Relaxed structures from a DFT study of these cases:
- Mo(CO)6 adsorbed on a full inhibitor layer of butylphosphonic acid (bound by BuPO3H2 + OH* → PC4H10O3* + H2O; 3.4 per nm²) on amorphous SiO2 with 4.1 OH per nm²
- the reaction [C4H10O3P]* + Mo(CO)6 → [C4H10O3P]Mo(CO)5* + CO at a full inhibitor layer of butylphosphonic acid (bound by BuPO3H2 + OH* → PC4H10O3* + H2O; 3.4 per nm²) on amorphous SiO2 with 4.1 OH per nm²
- the reaction Mo(CO)6 → Mo(CO)5* + CO at a full inhibitor layer of butylphosphonic acid (bound by BuPO3H2 + OH* → PC4H10O3* + H2O; 3.4 per nm²) on amorphous SiO2 with 4.1 OH per nm²
- Mo(CO)6 adsorbed on a full inhibitor layer of butylphosphonic acid (bound by BuPO3H2 + OH* → PC4H10O3* + H2O; 3.4 per nm²), less one molecule per cell, on amorphous SiO2 with 4.1 OH per nm²
- the reaction [C4H10O3P]* + Mo(CO)6 → [C4H10O3P]Mo(CO)5* + CO at a full inhibitor layer of butylphosphonic acid (bound by BuPO3H2 + OH* → PC4H10O3* + H2O; 3.4 per nm²), less one molecule per cell, on amorphous SiO2 with 4.1 OH per nm²
- the reaction Mo(CO)6 → Mo(CO)5* + CO at a full inhibitor layer of butylphosphonic acid (bound by BuPO3H2 + OH* → PC4H10O3* + H2O; 3.4 per nm²), less one molecule per cell, on amorphous SiO2 with 4.1 OH per nm²

They can include metastable forms and reference structures, such as a clean host or a free molecule. Learned potentials proposed many of the starting structures, and made any amorphous part.

A slab (C20H57O70P5Si29), relaxed in r2SCAN+rVV10 with the first 34 atoms held:
181
Lattice="12.0481 0 0 -0.1842 12.0409 0 0 0 30" pbc="T T F"
H 6.495 8.504 6
H 1.397 2.37 6.221
H 5.891 4.253 6.189
H 11.44 11.547 6.236
O 0.269 11.591 6.618
O 0.771 2.226 6.933
O 8.161 3.645 7.092
H 10.633 4.226 7.212
Si 6.606 3.958 7.436
Si 6.571 8.685 7.449
Si 0.771 0.764 7.654
O 7.192 10.182 7.744
H 2.94 4.14 7.884
Si 9.444 3.98 8.027
O 5.941 2.668 8.148
O 7.549 7.546 8.092
O 5.076 8.57 8.086
O 2.237 0.405 8.21
O 6.488 5.182 8.481
O 9.145 0.083 8.704
O 11.695 0.874 8.784
O 9.067 5.368 8.81
O 3.884 10.753 8.875
O 9.703 2.679 8.951
Si 7.654 6.183 8.968
Si 7.948 10.878 9.001
Si 3.326 0.06 9.346
Si 10.2 1.178 9.301
Si 4.285 9.267 9.312
O 8.806 9.659 9.647
O 2.968 8.441 9.835
O 6.863 11.426 10.101
O 5.329 9.28 10.562
O 2.308 11.819 10.685
Si 2.998 4.302 9.332
O 3.013 5.897 9.472
O 4.474 1.161 9.662
Si 5.353 2.52 9.66
O 4.364 3.741 9.988
O 1.781 3.62 10.159
O 7.305 6.469 10.515
Si 2.852 7.028 10.583
O 6.522 2.652 10.791
O 10.315 1.079 10.902
Si 9.196 9.477 11.213
O 1.408 6.814 11.289
O 10.684 10.011 11.442
O 11.715 3.242 11.556
O 4.128 7.043 11.596
Si 1.278 3.321 11.675
O 9.009 7.968 11.746
Si 7.1 11.476 11.713
O 9.039 3.15 11.795
Si 10.449 2.321 11.948
Si 4.978 8.4 11.925
Si 7.595 2.441 11.983
Si 7.673 7.072 11.96
Si 2.002 0.315 12.122
O 7.903 0.868 12.059
O 8.182 10.364 12.098
O 1.985 1.947 12.208
O 0.307 11.863 12.279
O 6.412 7.946 12.531
O 1.633 4.591 12.651
Si 1.123 6.135 12.736
Si 11.455 10.616 12.721
O 5.87 11.287 12.758
O 3.995 9.258 12.885
O 8.019 5.898 12.998
O 0.355 9.387 13.181
O 11.623 6.212 13.259
O 2.719 11.621 13.256
O 10.757 1.745 13.408
O 7.033 2.796 13.486
H 5.743 4.165 13.788
O 1.875 7.161 13.769
O 10.437 11.19 13.847
O 5.302 4.999 14.037
Si 3.34 10.291 13.953
Si 1.108 8.51 14.306
Si 5.908 11.338 14.401
Si 10.301 0.619 14.482
Si 8.503 5.593 14.506
O 9.233 4.175 14.563
O 8.75 0.98 14.728
H 4.264 7.169 14.697
Si 7.423 1.875 14.807
Si 11.235 6.561 14.813
O 6.215 0.806 14.934
O 2.253 9.499 14.878
O 7.112 10.388 14.925
O 9.621 6.732 14.97
O 4.511 10.759 14.951
O -0.075 7.95 15.278
H 9.66 3.915 15.446
P 5.637 5.467 15.515
O 7.211 5.771 15.502
O 11.844 5.376 15.727
C 4.754 7.027 15.662
O 11.216 0.884 15.783
H 5.482 7.835 15.781
H 8.748 8.118 15.836
O 7.443 2.822 16.118
O 7.997 8.515 16.314
P 7.903 10.094 16.284
O 9.201 10.785 16.328
H 2.835 7.589 16.447
O 5.264 4.502 16.567
H 0.856 10.906 16.66
O 10.351 3.668 16.808
C 3.701 7.019 16.791
H 3.356 5.997 16.963
P 11.477 4.611 17.088
H 11.262 10.4 17.097
P 11.723 0.68 17.259
H 5.24 2.955 17.383
C 0.051 11.038 17.391
O 0.828 1.592 17.531
H 5.899 9.769 17.47
H 6.423 11.459 17.495
H 0.772 2.877 17.564
O 0.725 3.995 17.595
C 6.762 10.426 17.606
P 7.252 2.427 17.654
O 5.705 2.189 17.801
H 10.048 6.326 17.858
H 9.588 0.993 18.008
O 8.014 1.206 18.008
H 6.291 7.103 18.009
H 4.325 8.71 17.957
H 11.744 6.743 18.079
C 4.177 7.635 18.105
H 8.679 4.186 18.164
C 11.016 5.938 18.204
H 1.502 8.877 18.16
O 10.56 0.901 18.256
H 6.984 4.656 18.366
C 7.718 3.877 18.58
C 5.436 7.007 18.686
H 11.9 8.683 18.714
H 3.367 7.55 18.834
C 0.544 10.694 18.798
H 5.276 5.945 18.878
C 0.793 9.198 18.932
C 7.396 10.242 18.984
H 8.296 10.859 19.046
H 1.456 11.256 19.019
H 7.708 9.199 19.113
H 11.845 11 19.536
H 5.713 7.487 19.628
C 10.934 5.517 19.671
H 10.433 4.548 19.763
H 6.143 11.681 19.949
H 5.519 10.042 20.019
C 7.837 3.601 20.083
H 11.948 5.366 20.052
C 6.436 10.637 20.099
H 8.629 2.863 20.25
H 9.164 6.625 20.167
C 1.297 8.792 20.308
H 6.247 2.168 20.354
H 10.645 7.537 20.356
H 1.426 7.71 20.386
H 5.744 3.832 20.534
C 10.2 6.55 20.519
H 2.261 9.259 20.527
H 8.168 4.528 20.563
C 6.556 3.133 20.764
H 0.597 9.1 21.088
C 7.054 10.459 21.478
H 7.961 11.061 21.577
H 7.33 9.416 21.653
C 10.227 6.213 22.003
H 9.803 5.224 22.191
C 6.733 3.015 22.271
H 6.365 10.76 22.269
H 11.253 6.207 22.379
H 7.523 2.3 22.515
H 9.66 6.938 22.589
H 7.01 3.976 22.712
H 5.817 2.676 22.757

A slab (C20H57O70P5Si29), relaxed in r2SCAN+rVV10 with the first 34 atoms held:
181
Lattice="12.0481 0 0 -0.1842 12.0409 0 0 0 30" pbc="T T F"
H 6.495 8.504 6
H 1.397 2.37 6.221
H 5.891 4.253 6.189
H 11.44 11.547 6.236
O 0.269 11.591 6.618
O 0.771 2.226 6.933
O 8.161 3.645 7.092
H 10.633 4.226 7.212
Si 6.606 3.958 7.436
Si 6.571 8.685 7.449
Si 0.771 0.764 7.654
O 7.192 10.182 7.744
H 2.94 4.14 7.884
Si 9.444 3.98 8.027
O 5.941 2.668 8.148
O 7.549 7.546 8.092
O 5.076 8.57 8.086
O 2.237 0.405 8.21
O 6.488 5.182 8.481
O 9.145 0.083 8.704
O 11.695 0.874 8.784
O 9.067 5.368 8.81
O 3.884 10.753 8.875
O 9.703 2.679 8.951
Si 7.654 6.183 8.968
Si 7.948 10.878 9.001
Si 3.326 0.06 9.346
Si 10.2 1.178 9.301
Si 4.285 9.267 9.312
O 8.806 9.659 9.647
O 2.968 8.441 9.835
O 6.863 11.426 10.101
O 5.329 9.28 10.562
O 2.308 11.819 10.685
Si 2.997 4.302 9.332
O 3.011 5.897 9.473
O 4.474 1.161 9.662
Si 5.352 2.521 9.659
O 4.363 3.742 9.988
O 1.781 3.619 10.158
O 7.299 6.474 10.511
Si 2.851 7.028 10.583
O 6.522 2.658 10.79
O 10.316 1.08 10.902
Si 9.194 9.479 11.216
O 1.408 6.812 11.292
O 10.679 10.017 11.455
O 11.717 3.242 11.558
O 4.128 7.043 11.595
Si 1.281 3.32 11.674
O 9.007 7.969 11.746
Si 7.097 11.476 11.713
O 9.04 3.152 11.795
Si 10.45 2.323 11.947
Si 4.978 8.401 11.926
Si 7.595 2.444 11.981
Si 7.67 7.072 11.956
Si 2.002 0.314 12.123
O 7.899 0.87 12.054
O 8.18 10.366 12.1
O 1.987 1.945 12.208
O 0.305 11.866 12.279
O 6.411 7.945 12.532
O 1.642 4.588 12.651
Si 1.127 6.13 12.738
Si 11.456 10.62 12.732
O 5.868 11.284 12.758
O 3.994 9.257 12.887
O 8.016 5.884 12.979
O 0.358 9.39 13.182
O 11.628 6.194 13.264
O 2.716 11.618 13.258
O 10.754 1.746 13.407
O 7.036 2.8 13.485
H 5.744 4.155 13.746
O 1.873 7.16 13.771
O 10.453 11.196 13.872
O 5.302 4.989 13.993
Si 3.338 10.289 13.956
Si 1.106 8.51 14.308
Si 5.905 11.339 14.402
Si 10.295 0.629 14.487
Si 8.493 5.591 14.491
O 9.226 4.174 14.578
O 8.737 0.965 14.71
H 4.24 7.145 14.672
Si 7.418 1.87 14.803
Si 11.223 6.559 14.808
O 6.201 0.811 14.925
O 9.607 6.741 14.937
O 2.251 9.497 14.883
O 7.116 10.401 14.93
O 4.509 10.759 14.953
O -0.084 7.949 15.27
H 9.605 3.949 15.491
P 5.626 5.445 15.476
O 7.195 5.769 15.477
C 4.725 6.992 15.639
O 11.171 0.932 15.806
O 11.794 5.379 15.755
H 5.44 7.807 15.78
H 8.744 8.112 15.791
O 7.452 2.798 16.128
O 7.989 8.494 16.276
P 7.89 10.072 16.292
H 2.805 7.537 16.439
O 9.183 10.768 16.375
O 5.261 4.463 16.514
C 3.664 6.943 16.759
H 0.976 11.129 16.8
O 10.21 3.816 16.917
H 3.308 5.918 16.88
H 11.396 10.455 17.042
P 11.344 4.756 17.168
P 11.652 0.766 17.298
H 5.204 2.929 17.314
H 5.855 9.695 17.41
C 0.086 11.158 17.439
O 0.693 1.744 17.592
P 7.198 2.367 17.644
C 6.718 10.338 17.606
H 6.388 11.378 17.554
O 5.645 2.155 17.744
H 0.611 3.05 17.708
O 0.548 4.151 17.795
H 9.864 6.484 17.774
H 11.535 7.029 17.83
H 9.48 0.944 18.01
O 7.921 1.118 17.99
H 6.265 7.027 17.996
H 4.274 8.577 18.007
H 7.369 4.684 18.135
C 10.869 6.209 18.118
C 4.137 7.494 18.102
O 10.457 0.919 18.266
H 2.13 9.564 18.401
H 0.614 8.704 18.555
H 8.737 3.74 18.729
C 7.648 3.765 18.655
C 5.407 6.867 18.658
H 5.284 5.791 18.79
H 3.324 7.361 18.822
C 0.46 10.825 18.885
H 7.649 9.004 19.024
C 1.214 9.507 19
C 7.325 10.05 18.979
H 8.218 10.669 19.11
H 1.076 11.628 19.301
H 11.596 10.783 19.49
C 10.881 6.047 19.636
H 5.66 7.307 19.626
H 5.897 3.782 19.917
H 10.354 5.131 19.924
H 5.412 9.775 19.928
C 6.981 3.682 20.031
H 11.914 5.925 19.975
H 9.189 7.315 20.009
H 10.716 8.166 19.965
C 6.34 10.33 20.107
H 6.072 11.392 20.085
C 10.237 7.247 20.323
C 1.554 9.167 20.444
H 7.155 2.692 20.468
H 7.459 5.728 20.48
H 2.076 8.212 20.529
H 2.193 9.938 20.883
C 7.5 4.754 20.981
H 0.649 9.106 21.054
H 8.556 4.559 21.19
H 7.151 8.889 21.51
C 6.91 9.956 21.468
H 7.829 10.511 21.671
C 10.32 7.177 21.84
H 5.669 5.062 22.096
H 9.823 6.281 22.22
H 11.359 7.143 22.173
C 6.716 4.815 22.284
H 9.846 8.043 22.306
H 6.204 10.168 22.272
H 6.741 3.853 22.802
H 7.121 5.569 22.96

A slab (C26H57MoO76P5Si29), relaxed in r2SCAN+rVV10 with the first 34 atoms held:
194
Lattice="12.0481 0 0 -0.1842 12.0409 0 0 0 32.5" pbc="T T F"
H 6.495 8.504 6
H 1.397 2.37 6.221
H 5.891 4.253 6.189
H 11.44 11.547 6.236
O 0.269 11.591 6.618
O 0.771 2.226 6.933
O 8.161 3.645 7.092
H 10.633 4.226 7.212
Si 6.606 3.958 7.436
Si 6.571 8.685 7.449
Si 0.771 0.764 7.654
O 7.192 10.182 7.744
H 2.94 4.14 7.884
Si 9.444 3.98 8.027
O 5.941 2.668 8.148
O 7.549 7.546 8.092
O 5.076 8.57 8.086
O 2.237 0.405 8.21
O 6.488 5.182 8.481
O 9.145 0.083 8.704
O 11.695 0.874 8.784
O 9.067 5.368 8.81
O 3.884 10.753 8.875
O 9.703 2.679 8.951
Si 7.654 6.183 8.968
Si 7.948 10.878 9.001
Si 3.326 0.06 9.347
Si 10.2 1.178 9.301
Si 4.285 9.267 9.312
O 8.806 9.659 9.647
O 2.968 8.441 9.835
O 6.863 11.426 10.101
O 5.329 9.28 10.562
O 2.308 11.819 10.685
Si 2.998 4.3 9.332
O 3.009 5.895 9.473
O 4.474 1.162 9.662
Si 5.353 2.52 9.659
O 4.365 3.742 9.988
O 1.783 3.612 10.156
O 7.293 6.481 10.507
Si 2.852 7.027 10.582
O 6.529 2.655 10.782
O 10.32 1.081 10.904
Si 9.191 9.481 11.217
O 1.409 6.809 11.292
O 10.673 10.022 11.466
O 11.722 3.24 11.564
O 4.128 7.042 11.593
Si 1.286 3.314 11.674
O 9.005 7.969 11.744
Si 7.093 11.476 11.714
O 9.043 3.146 11.798
Si 4.975 8.402 11.926
Si 10.454 2.32 11.954
Si 7.595 2.442 11.978
Si 7.664 7.078 11.951
Si 2.005 0.31 12.124
O 7.899 0.868 12.056
O 8.175 10.364 12.101
O 1.991 1.941 12.212
O 0.309 11.861 12.278
O 6.409 7.952 12.532
O 1.655 4.582 12.649
Si 1.135 6.122 12.738
Si 11.454 10.625 12.741
O 5.863 11.285 12.757
O 3.986 9.256 12.884
O 8.004 5.884 12.967
O 0.34 9.385 13.2
O 11.637 6.168 13.27
O 2.713 11.613 13.262
O 10.765 1.754 13.42
O 7.02 2.801 13.472
H 5.715 4.187 13.739
O 1.875 7.155 13.77
O 10.467 11.217 13.886
O 5.296 5.031 13.987
Si 3.335 10.284 13.96
Si 1.106 8.501 14.312
Si 5.901 11.336 14.403
Si 10.295 0.645 14.508
O 9.213 4.17 14.535
Si 8.48 5.588 14.476
O 8.738 0.998 14.717
H 4.244 7.174 14.692
Si 7.403 1.883 14.796
Si 11.216 6.543 14.804
O 6.201 0.809 14.921
O 9.602 6.732 14.919
O 2.249 9.489 14.884
O 7.11 10.394 14.925
O 4.507 10.753 14.953
O -0.081 7.92 15.274
H 9.575 3.895 15.435
P 5.622 5.467 15.479
O 7.2 5.767 15.478
C 4.753 7.031 15.648
O 11.174 0.976 15.837
O 11.749 5.356 15.773
H 5.486 7.836 15.753
H 8.776 8.125 15.757
O 7.42 2.831 16.107
O 8.039 8.509 16.266
P 7.926 10.086 16.268
H 11.611 10.491 16.295
O 9.221 10.787 16.283
O 5.241 4.476 16.5
H 2.849 7.589 16.472
O 10.195 3.673 16.847
C 3.724 7.025 16.799
H 3.392 6.001 16.985
H 1.085 11.085 16.975
P 11.257 4.677 17.131
C 0.018 10.947 17.176
P 11.583 0.566 17.304
H 5.182 2.917 17.313
H 5.96 9.702 17.489
H 6.45 11.396 17.547
P 7.178 2.384 17.623
C 6.814 10.37 17.621
O 5.629 2.127 17.705
H 0.524 3.065 17.725
H 9.739 6.352 17.707
H 0.891 8.313 17.728
O 0.619 1.517 17.769
O 0.489 4.082 17.764
O 7.94 1.15 17.937
H 6.342 7.118 17.94
H 4.354 8.726 17.944
H 9.416 0.839 18.013
H 11.386 6.881 18.028
C 10.697 6.04 18.144
C 4.228 7.649 18.098
H 8.444 4.265 18.197
O 10.385 0.628 18.264
H 10.889 9.548 18.309
O 3.772 11.492 18.297
C 11.859 10.049 18.401
H 1.898 9.534 18.462
H 6.735 4.476 18.599
C 5.509 7.036 18.646
C 0.933 9.026 18.559
C 7.577 3.784 18.651
C 3.231 0.197 18.779
H 3.44 7.551 18.849
H 5.352 5.982 18.869
O 3.553 4.129 19.027
C 7.49 10.153 18.976
H 8.4 10.759 19.027
C 2.943 3.163 19.138
H 7.799 9.105 19.069
H 11.793 10.648 19.308
C 10.518 5.686 19.622
H 5.816 7.537 19.568
Mo 1.933 1.48 19.714
H 10.158 4.66 19.733
H 8.539 6.46 19.942
H 1.52 7.422 19.917
C 0.874 8.301 19.899
H 6.294 11.578 20.034
H 8.74 2.675 20.086
C 7.877 3.349 20.091
H 11.494 5.71 20.111
H 9.792 7.673 20.053
H 11.907 7.97 20.124
H 5.64 9.954 20.063
C 6.573 10.525 20.134
H 6.368 1.81 20.275
C 9.552 6.637 20.324
C 0.582 2.662 20.687
H 8.178 4.238 20.652
H 1.179 8.962 20.711
C 6.719 2.687 20.829
C 0.909 12.039 20.815
H 5.87 3.377 20.871
C 3.121 1.562 21.253
O 11.889 3.276 21.308
C 7.236 10.283 21.482
H 7.48 9.225 21.613
H 8.167 10.848 21.565
O 0.529 11.314 21.622
C 9.591 6.481 21.837
H 9.401 5.447 22.134
O 3.815 1.604 22.176
H 7.957 1.553 22.194
C 7.133 2.269 22.233
H 10.574 6.755 22.227
H 8.849 7.114 22.326
H 6.589 10.582 22.308
H 6.306 1.808 22.771
H 7.473 3.132 22.812
O 0.552 1.594 26.209
C 11.571 1.668 26.657

A slab (C25H57MoO75P5Si29), relaxed in r2SCAN+rVV10 with the first 34 atoms held:
192
Lattice="12.0481 0 0 -0.1842 12.0409 0 0 0 32.5" pbc="T T F"
H 6.495 8.504 6
H 1.397 2.37 6.221
H 5.891 4.253 6.189
H 11.44 11.547 6.236
O 0.269 11.591 6.618
O 0.771 2.226 6.933
O 8.161 3.645 7.092
H 10.633 4.226 7.212
Si 6.606 3.958 7.436
Si 6.571 8.685 7.449
Si 0.771 0.764 7.654
O 7.192 10.182 7.744
H 2.94 4.14 7.884
Si 9.444 3.98 8.027
O 5.941 2.668 8.148
O 7.549 7.546 8.092
O 5.076 8.57 8.086
O 2.237 0.405 8.21
O 6.488 5.182 8.481
O 9.145 0.083 8.704
O 11.695 0.874 8.784
O 9.067 5.368 8.81
O 3.884 10.753 8.875
O 9.703 2.679 8.951
Si 7.654 6.183 8.968
Si 7.948 10.878 9.001
Si 3.326 0.06 9.347
Si 10.2 1.178 9.301
Si 4.285 9.267 9.312
O 8.806 9.659 9.647
O 2.968 8.441 9.835
O 6.863 11.426 10.101
O 5.329 9.28 10.562
O 2.308 11.819 10.685
Si 2.999 4.301 9.332
O 3.009 5.896 9.473
O 4.474 1.162 9.662
Si 5.354 2.52 9.659
O 4.366 3.742 9.988
O 1.783 3.613 10.155
O 7.289 6.483 10.505
Si 2.85 7.027 10.583
O 6.528 2.654 10.783
O 10.318 1.08 10.904
Si 9.187 9.481 11.219
O 1.406 6.808 11.292
O 10.666 10.028 11.472
O 11.723 3.239 11.56
O 4.126 7.043 11.595
Si 1.287 3.314 11.673
O 9.003 7.969 11.745
Si 7.09 11.476 11.714
O 9.044 3.146 11.797
Si 7.661 7.077 11.95
Si 4.973 8.402 11.926
Si 10.455 2.32 11.954
Si 7.596 2.441 11.979
Si 2.003 0.312 12.122
O 7.898 0.867 12.057
O 8.169 10.362 12.103
O 1.996 1.944 12.211
O 0.304 11.873 12.268
O 6.407 7.951 12.533
O 1.654 4.582 12.648
Si 1.13 6.12 12.736
Si 11.456 10.634 12.739
O 5.857 11.286 12.755
O 3.985 9.257 12.885
O 7.998 5.876 12.958
O 0.356 9.398 13.183
O 11.631 6.16 13.267
O 2.705 11.612 13.263
O 10.768 1.759 13.422
O 7.023 2.8 13.474
H 5.704 4.186 13.718
O 1.867 7.154 13.77
O 10.482 11.225 13.897
O 5.289 5.032 13.967
Si 3.331 10.283 13.96
Si 1.101 8.506 14.302
Si 5.898 11.336 14.4
Si 10.302 0.653 14.514
O 9.213 4.169 14.533
Si 8.472 5.583 14.468
O 8.742 0.994 14.717
H 4.217 7.154 14.703
Si 7.407 1.88 14.797
Si 11.2 6.552 14.794
O 6.202 0.808 14.918
O 9.586 6.736 14.905
O 2.248 9.485 14.885
O 7.104 10.392 14.922
O 4.502 10.757 14.953
O -0.103 7.936 15.246
H 9.573 3.896 15.435
P 5.613 5.451 15.465
O 7.19 5.755 15.469
C 4.743 7.012 15.65
H 5.475 7.819 15.743
O 11.17 0.999 15.848
O 11.729 5.383 15.788
H 8.755 8.114 15.756
O 7.425 2.82 16.113
O 8.017 8.5 16.262
P 7.918 10.078 16.266
O 9.219 10.767 16.282
H 11.585 10.503 16.355
O 5.233 4.446 16.472
H 2.85 7.562 16.507
O 10.188 3.678 16.848
C 3.734 7.003 16.819
H 1.108 11.167 16.848
H 3.41 5.977 17.012
P 11.221 4.71 17.143
C 0.071 11.006 17.164
P 11.586 0.6 17.318
H 5.171 2.876 17.302
H 5.952 9.697 17.487
H 6.439 11.394 17.543
P 7.173 2.367 17.625
H 0.64 8.28 17.58
C 6.805 10.368 17.618
O 5.626 2.092 17.695
H 9.621 6.319 17.705
O 0.577 1.586 17.809
H 0.495 3.133 17.773
O 0.452 4.15 17.808
O 7.943 1.14 17.947
H 6.372 7.091 17.916
H 9.413 0.823 18.022
H 11.242 6.941 17.993
H 4.386 8.706 17.95
C 10.601 6.066 18.133
C 4.262 7.629 18.108
H 1.957 9.292 18.117
H 8.435 4.24 18.213
O 10.378 0.588 18.266
C 0.951 8.955 18.383
C 0.018 10.157 18.432
H 6.719 4.468 18.572
C 5.551 7.016 18.636
H 11.033 9.838 18.605
O 3.585 11.399 18.587
C 7.554 3.77 18.653
H 5.392 5.963 18.868
H 3.49 7.533 18.874
C 3.044 0.149 18.993
O 3.605 4.063 18.998
C 7.483 10.152 18.973
H 8.387 10.764 19.024
H 7.798 9.106 19.062
C 2.957 3.13 19.167
H 0.299 10.762 19.292
H 5.873 7.519 19.55
C 10.468 5.735 19.62
H 1.478 7.255 19.651
C 0.986 8.227 19.722
Mo 1.813 1.569 19.819
H 10.111 4.711 19.758
H 8.51 6.55 19.969
H 6.273 11.565 20.032
H 8.68 2.676 20.129
C 7.819 3.354 20.105
H 11.459 5.766 20.076
H 9.796 7.732 20.074
H -0.023 8.061 20.104
H 5.637 9.933 20.063
C 6.564 10.514 20.133
H 6.305 1.819 20.277
C 9.532 6.7 20.339
H 1.517 8.82 20.471
H 8.112 4.249 20.66
C 6.643 2.705 20.825
C 0.663 2.951 20.777
H 5.794 3.397 20.834
C 0.692 0.257 20.905
C 2.972 1.576 21.383
O 0.088 3.693 21.435
C 7.23 10.28 21.48
H 7.486 9.225 21.611
H 8.156 10.855 21.562
O -0.069 11.669 21.673
C 9.584 6.529 21.85
H 9.35 5.502 22.14
H 7.843 1.594 22.244
C 7.019 2.312 22.247
H 10.584 6.752 22.23
O 3.659 1.569 22.312
H 6.58 10.572 22.306
H 8.879 7.191 22.354
H 6.177 1.861 22.77
H 7.345 3.184 22.82

A slab (C22H48MoO74P4Si29), relaxed in r2SCAN+rVV10 with the first 34 atoms held:
178
Lattice="12.0481 0 0 -0.1842 12.0409 0 0 0 32.5" pbc="T T F"
H 6.495 8.504 6
H 1.397 2.37 6.221
H 5.891 4.253 6.189
H 11.44 11.547 6.236
O 0.269 11.591 6.618
O 0.771 2.226 6.933
O 8.161 3.645 7.092
H 10.633 4.226 7.212
Si 6.606 3.958 7.436
Si 6.571 8.685 7.449
Si 0.771 0.764 7.654
O 7.192 10.182 7.744
H 2.94 4.14 7.884
Si 9.444 3.98 8.027
O 5.941 2.668 8.148
O 7.549 7.546 8.092
O 5.076 8.57 8.086
O 2.237 0.405 8.21
O 6.488 5.182 8.481
O 9.145 0.083 8.704
O 11.695 0.874 8.784
O 9.067 5.368 8.81
O 3.884 10.753 8.875
O 9.703 2.679 8.951
Si 7.654 6.183 8.968
Si 7.948 10.878 9.001
Si 3.326 0.06 9.347
Si 10.2 1.178 9.301
Si 4.285 9.267 9.312
O 8.806 9.659 9.647
O 2.968 8.441 9.835
O 6.863 11.426 10.101
O 5.329 9.28 10.562
O 2.308 11.819 10.685
Si 3.006 4.307 9.337
O 3 5.901 9.495
O 4.471 1.164 9.66
Si 5.36 2.517 9.665
O 4.374 3.745 9.987
O 1.79 3.627 10.169
O 7.324 6.456 10.521
Si 2.854 7.036 10.605
O 6.533 2.625 10.794
O 10.351 1.102 10.902
Si 9.198 9.47 11.209
O 1.425 6.82 11.35
O 10.69 10.008 11.418
O 11.73 3.283 11.586
O 4.143 7.045 11.604
Si 1.297 3.337 11.688
O 9.03 7.962 11.745
Si 7.107 11.497 11.704
O 9.048 3.172 11.781
Si 10.458 2.357 11.934
Si 4.997 8.404 11.93
O 7.969 0.867 12.043
Si 7.609 2.441 11.995
Si 7.69 7.066 11.964
Si 2.007 0.316 12.123
O 8.175 10.357 12.102
O 1.98 1.948 12.205
O 0.308 11.871 12.315
O 6.449 7.98 12.501
O 1.685 4.59 12.68
Si 11.456 10.605 12.703
O 5.863 11.352 12.726
Si 1.162 6.133 12.804
O 4.011 9.27 12.877
O 8.004 5.905 13.029
O 0.38 9.392 13.155
O 2.747 11.639 13.243
O 10.75 1.774 13.408
O 11.697 6.167 13.402
O 7.086 2.78 13.493
O 1.939 7.175 13.817
O 10.355 11.173 13.775
Si 3.378 10.315 13.943
H 3.493 2.396 14.292
Si 1.15 8.548 14.303
H 7.901 10.212 14.316
Si 10.272 0.614 14.415
Si 5.953 11.33 14.382
Si 8.547 5.686 14.536
O 9.27 4.251 14.625
H 4.141 6.39 14.703
O 5.09 6.575 14.674
O 8.755 0.994 14.805
Si 7.396 1.89 14.831
O 6.224 0.792 14.949
Si 11.238 6.654 14.913
O 9.637 6.843 14.906
O 2.282 9.543 14.871
O 7.134 10.352 14.88
O 4.549 10.771 14.935
H 1.162 2.135 15.177
C 3.268 2.568 15.346
O -0.03 8.042 15.282
H 9.726 3.916 15.418
H 3.15 3.646 15.492
H 2.142 0.745 15.622
O 7.287 5.845 15.556
O 11.173 0.583 15.769
C 2.016 1.822 15.789
H 4.132 2.25 15.931
O 11.749 5.538 15.989
P 5.85 6.261 16.039
O 7.348 2.887 16.106
H 6.644 8.479 16.24
H 4.116 8.546 16.408
O 10.591 2.804 16.793
O 5.164 5.223 16.84
C 6.077 7.808 16.892
P 11.028 1.403 17.122
H 1.917 7.104 17.129
H 2.204 5.365 17.24
C 1.725 2.078 17.264
C 4.742 8.44 17.298
H 5.509 10.454 17.326
H 1.517 3.14 17.41
H 5.356 3.76 17.581
P -0.078 5.9 17.56
P 7.196 2.704 17.686
H 11.262 3.842 17.683
C 1.685 6.205 17.711
O 9.05 9.183 17.688
H 2.63 1.863 17.841
H 6.705 7.595 17.763
H 0.82 0.19 17.888
C 0.587 1.26 17.886
O 10.057 0.62 18.035
O 5.671 2.896 17.972
H 9.059 4.145 17.952
H 7.519 4.993 17.991
O 11.088 7 17.976
H 4.217 7.762 17.977
C 4.896 9.809 17.96
H 3.909 10.28 18.008
H 9.066 0.931 18.063
O 7.666 1.365 18.126
O 11.736 4.525 18.263
C 8.052 4.119 18.371
C 9.256 9.117 18.807
H 0.445 1.545 18.933
H 2.394 8.518 19.119
H 3.213 6.182 19.222
C 2.138 6.384 19.167
H 6.515 9.346 19.324
C 5.501 9.748 19.353
H 0.788 8.003 19.568
C 1.847 7.777 19.714
H 1.657 5.631 19.799
H 5.563 10.743 19.796
C 8.106 4.145 19.905
H 4.91 9.112 20.018
H 10.137 3.496 20.099
H 8.96 2.189 20.185
H 8.33 5.173 20.207
O 0.232 10.778 20.18
H 7.119 3.914 20.32
C 11.332 10.186 20.424
C 9.157 3.216 20.5
Mo 9.612 9.153 20.848
C 10.583 7.334 20.856
O 11.08 6.312 20.966
C 8.574 10.918 20.968
O 7.987 11.892 21.077
C 2.224 7.912 21.182
H 3.28 7.674 21.341
C 7.897 8.108 21.265
O 6.957 7.504 21.509
H 2.055 8.926 21.547
H 1.639 7.228 21.8
C 9.181 3.289 22.02
H 9.944 2.63 22.437
H 8.218 2.992 22.441
H 9.397 4.304 22.361
C 10.014 9.308 22.846
O 10.251 9.409 23.96
